Relaxed point defects in BiC2O3 (C2/m)

Each is one defect in a periodic cell, named by the atoms that it adds and removes. Nearby atoms may have rearranged, and its site needn't be the most stable one. Unless it was free, the lattice is the bulk crystal's, which may come from another functional.

Po in place of one Bi atom (Bi11C24O36Po, charge +1), loosely relaxed in r2SCAN+rVV10:
72
Lattice="9.6328 0 0.031 -3.9754 -3.9446 -8.5651 0.8411 7.8892 -8.5496" pbc="T T T"
O 5.641 3.958 -16.08
Po -1.992 3.943 -15.891
O 0.095 2.412 -14.111
O 4.937 1.556 -14.038
Bi 4.737 3.941 -13.976
O 6.902 3.934 -13.872
C 0.75 3.215 -13.4
C 0.749 4.682 -13.401
C 5.593 0.741 -13.338
C -3.047 0.737 -12.289
C 1.743 3.217 -12.315
C 1.74 4.686 -12.316
O 0.444 -0.003 -11.839
O 5.301 3.963 -11.833
Bi 2.56 0.011 -11.56
O -2.39 1.548 -11.587
O 2.409 2.413 -11.614
O 2.401 5.494 -11.613
O 7.255 6.352 -11.558
Bi 7.411 3.941 -11.513
O -0.324 -2.406 -9.762
O 4.498 -1.561 -9.802
Bi -0.441 -0.006 -9.815
O 4.539 1.531 -9.773
O -0.291 2.426 -9.799
Bi 4.382 3.95 -9.775
O -0.326 5.503 -9.832
O 4.501 6.34 -9.746
O 1.67 -0.006 -9.534
O 6.507 3.943 -9.544
C 0.339 -3.213 -9.062
C 5.157 -0.764 -9.089
C 5.176 0.706 -9.078
C 0.352 3.244 -9.102
C 0.339 4.712 -9.115
C 5.159 7.153 -9.045
C 1.343 -3.208 -7.988
C 6.135 -0.785 -8.006
C 6.166 0.684 -7.986
C 1.344 3.264 -8.01
C 1.318 4.734 -8.033
C 6.162 7.154 -7.971
O 4.855 3.935 -7.55
O 0.024 0.028 -7.544
O 2.004 -2.395 -7.295
O 6.779 -1.62 -7.301
Bi 2.14 0.009 -7.292
O 6.821 1.491 -7.284
O 1.997 2.458 -7.308
Bi 6.966 3.94 -7.259
O 1.96 5.57 -7.326
O 6.829 6.345 -7.278
O -0.752 -2.407 -5.562
O 4.093 -1.561 -5.485
Bi -0.872 0.005 -5.547
O 4.088 1.535 -5.499
O 8.908 2.409 -5.481
Bi 3.955 3.946 -5.514
O 6.064 3.934 -5.256
O 1.244 -0.002 -5.24
C 4.745 -0.743 -4.786
C 4.743 0.727 -4.794
C 9.564 3.218 -4.777
C 5.742 -0.736 -3.71
C 5.74 0.729 -3.715
C 0.924 3.213 -3.725
O -0.396 0.014 -3.258
Bi 1.719 -0.003 -3.029
O 6.405 1.535 -3.015
O 1.574 2.398 -3.022
Bi 8.268 0.005 -1.303
O 0.777 -0.013 -0.938

Po in place of one Bi atom (Bi11C24O36Po, charge -1), loosely relaxed in r2SCAN+rVV10:
72
Lattice="9.6328 0 0.031 -3.9754 -3.9446 -8.5651 0.8411 7.8892 -8.5496" pbc="T T T"
O 5.76 4.32 -16.127
Po -1.662 4.049 -16.01
O 5.096 1.576 -14.213
Bi 4.866 4.011 -14.126
O 0.065 2.436 -14.022
O 6.951 4.151 -13.8
C 5.674 0.756 -13.458
C 0.752 3.23 -13.329
C 0.76 4.693 -13.322
C -3.007 0.756 -12.37
C 1.758 3.215 -12.262
C 1.788 4.685 -12.276
O 0.45 -0.152 -11.839
O 5.267 3.917 -11.84
O -2.363 1.566 -11.664
Bi 7.393 3.966 -11.596
O 2.469 5.493 -11.599
Bi 2.547 -0.016 -11.55
O 2.381 2.395 -11.543
O 7.226 6.365 -11.531
O -0.467 -2.475 -9.753
O 4.61 -1.584 -9.823
Bi -0.469 -0.234 -9.801
O -0.287 2.364 -9.795
Bi 4.392 3.988 -9.82
O -0.239 5.483 -9.777
O 4.459 6.33 -9.808
O 4.524 1.502 -9.738
O 6.5 3.953 -9.554
O 1.652 -0.154 -9.522
C 5.233 -0.777 -9.081
C 5.189 0.692 -9.054
C 0.382 3.17 -9.119
C 0.427 4.643 -9.113
C 4.957 7.115 -8.932
C -0.319 -3.283 -8.633
C 1.412 3.156 -8.06
C 1.466 4.623 -8.084
C 6.217 -0.77 -8.005
C 6.182 0.7 -7.958
C 6.042 7.148 -8.021
C 0.992 -3.294 -7.829
O 4.882 4.043 -7.56
O -0.023 0 -7.515
O 6.973 6.361 -7.51
O 2.057 2.33 -7.366
O 2.18 5.433 -7.436
O 6.929 -1.562 -7.311
Bi 2.085 -0.114 -7.295
Bi 6.999 4.111 -7.331
O 1.739 -2.443 -7.245
O 6.79 1.521 -7.244
Bi 3.98 3.972 -5.551
Bi -0.841 0.037 -5.47
O 4.16 1.564 -5.533
O 8.936 2.414 -5.525
O -0.773 -2.386 -5.437
O 4.006 -1.504 -5.419
O 6.09 4.09 -5.25
O 1.263 0.019 -5.224
C -0.032 3.233 -4.874
C 4.775 0.756 -4.797
C 4.713 -0.708 -4.747
C 0.942 3.236 -3.781
C 5.728 -0.72 -3.687
C 5.785 0.743 -3.732
O -0.33 0.04 -3.177
O 6.515 1.536 -3.086
O 1.584 2.428 -3.062
Bi 1.788 0.028 -2.989
Bi 8.318 -0.007 -1.165
O 0.882 -0.096 -0.923

Po in place of one Bi atom (Bi11C24O36Po, charge +1), loosely relaxed in HSE06:
72
Lattice="9.6328 0 0.031 -3.9754 -3.9446 -8.5651 0.8411 7.8892 -8.5496" pbc="T T T"
O 5.64 3.944 -16.079
Po -2.019 3.944 -15.897
O 0.099 2.41 -14.084
O 4.944 1.559 -14.014
Bi 4.76 3.942 -13.976
O 6.898 3.946 -13.886
C 0.75 3.221 -13.39
C 0.753 4.68 -13.395
C 5.594 0.738 -13.33
C -3.045 0.732 -12.295
C 1.741 3.223 -12.317
C 1.744 4.683 -12.324
O 0.45 -0.012 -11.83
O 5.302 3.955 -11.832
Bi 2.546 0.01 -11.565
O -2.393 1.548 -11.608
O 2.396 2.412 -11.627
O 2.404 5.497 -11.639
O 7.241 6.35 -11.575
Bi 7.393 3.941 -11.52
O 4.501 -1.563 -9.789
Bi -0.423 -0.01 -9.813
O -0.286 2.427 -9.775
Bi 4.411 3.948 -9.766
O -0.316 5.508 -9.825
O -0.312 -2.405 -9.741
O 4.553 1.53 -9.747
O 4.503 6.335 -9.715
O 1.666 0.004 -9.534
O 6.506 3.953 -9.548
C 0.343 -3.219 -9.055
C 5.155 -0.765 -9.084
C 5.179 0.697 -9.069
C 0.35 3.253 -9.097
C 0.338 4.713 -9.116
C 5.159 7.155 -9.034
C 1.347 -3.214 -7.996
C 6.129 -0.792 -8.013
C 6.168 0.668 -7.987
C 1.341 3.278 -8.015
C 1.312 4.739 -8.044
C 6.162 7.156 -7.975
O 4.853 3.928 -7.554
O 0.024 0.019 -7.544
O 1.944 5.587 -7.353
O 2.004 -2.391 -7.321
O 6.759 -1.642 -7.322
Bi 2.117 0.012 -7.295
O 6.818 1.478 -7.298
O 1.987 2.466 -7.326
Bi 6.947 3.933 -7.259
O 6.818 6.338 -7.295
O -0.736 -2.4 -5.544
O 4.09 -1.561 -5.457
Bi -0.85 0.011 -5.547
O 4.099 1.538 -5.482
O 8.914 2.409 -5.459
Bi 3.973 3.941 -5.508
O 6.065 3.945 -5.256
O 1.243 0.01 -5.247
C 4.742 -0.738 -4.777
C 4.745 0.724 -4.79
C 9.565 3.223 -4.769
C 5.739 -0.731 -3.716
C 5.742 0.726 -3.724
C 0.925 3.216 -3.731
O -0.391 0.005 -3.256
Bi 1.701 -0.001 -3.034
O 6.403 1.538 -3.041
O 1.568 2.395 -3.043
Bi 8.291 0.008 -1.303
O 0.773 -0.006 -0.934

Po in place of one Bi atom (Bi11C24O36Po, charge -1), relaxed in HSE06:
72
Lattice="9.6328 0 0.031 -3.9754 -3.9446 -8.5651 0.8411 7.8892 -8.5496" pbc="T T T"
O 5.784 4.278 -16.127
Po -1.643 4.064 -16.042
O 5.083 1.576 -14.182
Bi 4.911 4.018 -14.13
O 0.078 2.434 -13.999
O 6.956 4.125 -13.784
C 5.664 0.753 -13.446
C 0.752 3.235 -13.317
C 0.76 4.69 -13.313
C -3.014 0.755 -12.373
C 1.754 3.224 -12.258
C 1.785 4.685 -12.279
O 0.436 -0.148 -11.83
O 5.27 3.932 -11.826
O -2.38 1.573 -11.68
Bi 2.518 -0.01 -11.565
O 2.371 2.399 -11.554
Bi 7.376 3.973 -11.599
O 2.465 5.5 -11.622
O 7.222 6.371 -11.56
O 4.606 -1.599 -9.8
Bi -0.465 -0.253 -9.79
O -0.289 2.367 -9.752
Bi 4.409 4.006 -9.809
O -0.225 5.489 -9.755
O 4.465 6.325 -9.807
O -0.461 -2.47 -9.749
O 4.54 1.489 -9.705
O 1.642 -0.158 -9.527
O 6.492 3.973 -9.549
C 5.232 -0.791 -9.074
C 0.38 3.179 -9.099
C 0.429 4.643 -9.1
C 5.192 0.671 -9.04
C 4.955 7.114 -8.938
C -0.326 -3.292 -8.648
C 1.413 3.169 -8.057
C 1.469 4.629 -8.087
C 6.221 -0.788 -8.022
C 6.191 0.672 -7.957
C 6.023 7.148 -8.025
C 0.975 -3.3 -7.84
O -0.023 -0.012 -7.501
O 4.875 4.05 -7.546
O 2.174 5.454 -7.462
O 6.948 6.357 -7.523
O -2.693 -1.595 -7.388
O 2.048 2.332 -7.38
O 1.715 -2.442 -7.277
Bi 2.064 -0.117 -7.312
O 6.794 1.493 -7.255
Bi 6.969 4.136 -7.338
Bi -0.833 0.037 -5.466
O 4.166 1.574 -5.518
O 8.944 2.411 -5.503
Bi 4.002 3.979 -5.543
O -0.761 -2.383 -5.421
O 4.041 -1.499 -5.431
O 1.26 0.019 -5.227
O 6.084 4.087 -5.249
C 4.728 -0.696 -4.76
C 4.78 0.76 -4.799
C 9.6 3.238 -4.835
C 0.941 3.243 -3.786
C 5.733 -0.708 -3.704
C 5.782 0.747 -3.741
O -0.324 0.032 -3.168
O 6.495 1.547 -3.1
O 1.576 2.429 -3.08
Bi 1.776 0.03 -3.009
Bi 8.351 -0.018 -1.148
O 0.897 -0.072 -0.914

One O vacancy (Bi16C32O47), relaxed in r2SCAN+rVV10:
95
Lattice="0.8411 -7.8892 -8.5496 -0.8411 -7.8892 8.5496 -7.1096 0 -25.6797" pbc="T T T"
Bi -5.396 -7.889 -28.614
O -6.219 -7.889 -26.685
C -6.662 -12.567 -25.092
C -6.613 -11.1 -25.122
C -6.613 -4.679 -25.122
C -6.662 -3.212 -25.092
O -6.062 -13.377 -24.354
O -5.94 -10.299 -24.435
Bi -5.755 -7.889 -24.368
O -5.94 -5.479 -24.435
O -6.062 -2.401 -24.354
O -3.852 -9.421 -22.629
O -3.852 -6.357 -22.629
O -6.666 -7.889 -22.414
C -3.2 -8.621 -21.919
C -3.2 -7.158 -21.919
C -7.047 -12.561 -20.836
C -7.032 -11.096 -20.837
C -7.032 -4.683 -20.837
C -7.047 -3.218 -20.836
O -6.395 -13.373 -20.141
O -6.371 -10.297 -20.139
Bi -6.219 -7.889 -20.093
O -6.371 -5.482 -20.139
O -6.395 -2.406 -20.141
Bi -4.436 -11.823 -18.375
Bi -4.436 -3.955 -18.375
O -4.3 -9.427 -18.345
O -4.3 -6.351 -18.345
O -7.158 -7.889 -18.132
C -3.661 -8.622 -17.632
C -3.661 -7.157 -17.632
C -2.661 -8.622 -16.558
C -2.661 -7.156 -16.558
O -3.97 -11.809 -16.116
O -3.97 -3.969 -16.116
O -1.991 -9.429 -15.877
O -1.991 -6.349 -15.877
Bi -6.867 -7.889 -15.725
Bi -4.857 -11.845 -14.092
Bi -4.857 -3.934 -14.092
O -4.783 -9.428 -14.027
O -4.783 -6.35 -14.027
O -2.758 -11.824 -13.838
O -2.758 -3.954 -13.838
C -4.091 -8.622 -13.369
C -4.091 -7.157 -13.369
C -3.058 -8.624 -12.327
C -3.058 -7.155 -12.327
O -4.381 -11.869 -11.841
O -4.381 -3.909 -11.841
Bi -2.28 -11.847 -11.588
O -2.395 -9.436 -11.647
O -2.395 -6.343 -11.647
Bi -2.28 -3.932 -11.588
O -5.141 -9.413 -9.877
Bi -0.465 -7.889 -9.855
O -5.141 -6.365 -9.877
O -3.177 -11.821 -9.565
O -3.177 -3.958 -9.565
C -4.485 -8.618 -9.163
C -4.485 -7.16 -9.163
C -3.515 -8.627 -8.061
C -3.515 -7.151 -8.061
O -0.126 -7.889 -7.671
Bi -2.71 -11.829 -7.313
O -2.894 -9.44 -7.35
O -2.894 -6.338 -7.35
Bi -2.71 -3.949 -7.313
O -0.7 -13.384 -5.512
O -0.75 -10.316 -5.483
Bi -0.778 -7.889 -5.505
O -0.75 -5.463 -5.483
O -0.7 -2.394 -5.512
C -0.068 -12.58 -4.795
C -0.09 -11.115 -4.787
C -0.09 -4.663 -4.787
C -0.068 -3.199 -4.795
C -3.894 -8.622 -3.736
C -3.894 -7.157 -3.736
O -0.351 -7.889 -3.255
O -3.246 -9.422 -3.028
O -3.246 -6.356 -3.028
O -1.166 -13.355 -1.232
O -1.111 -10.277 -1.246
Bi -1.262 -7.889 -1.218
O -1.111 -5.501 -1.246
O -1.166 -2.423 -1.232
C -0.516 -12.558 -0.522
C -0.482 -11.092 -0.533
C -0.482 -4.687 -0.533
C -0.516 -3.22 -0.522
O -0.74 -7.889 0.971
Bi -1.663 -7.889 3.021
O -1.195 -7.889 5.22
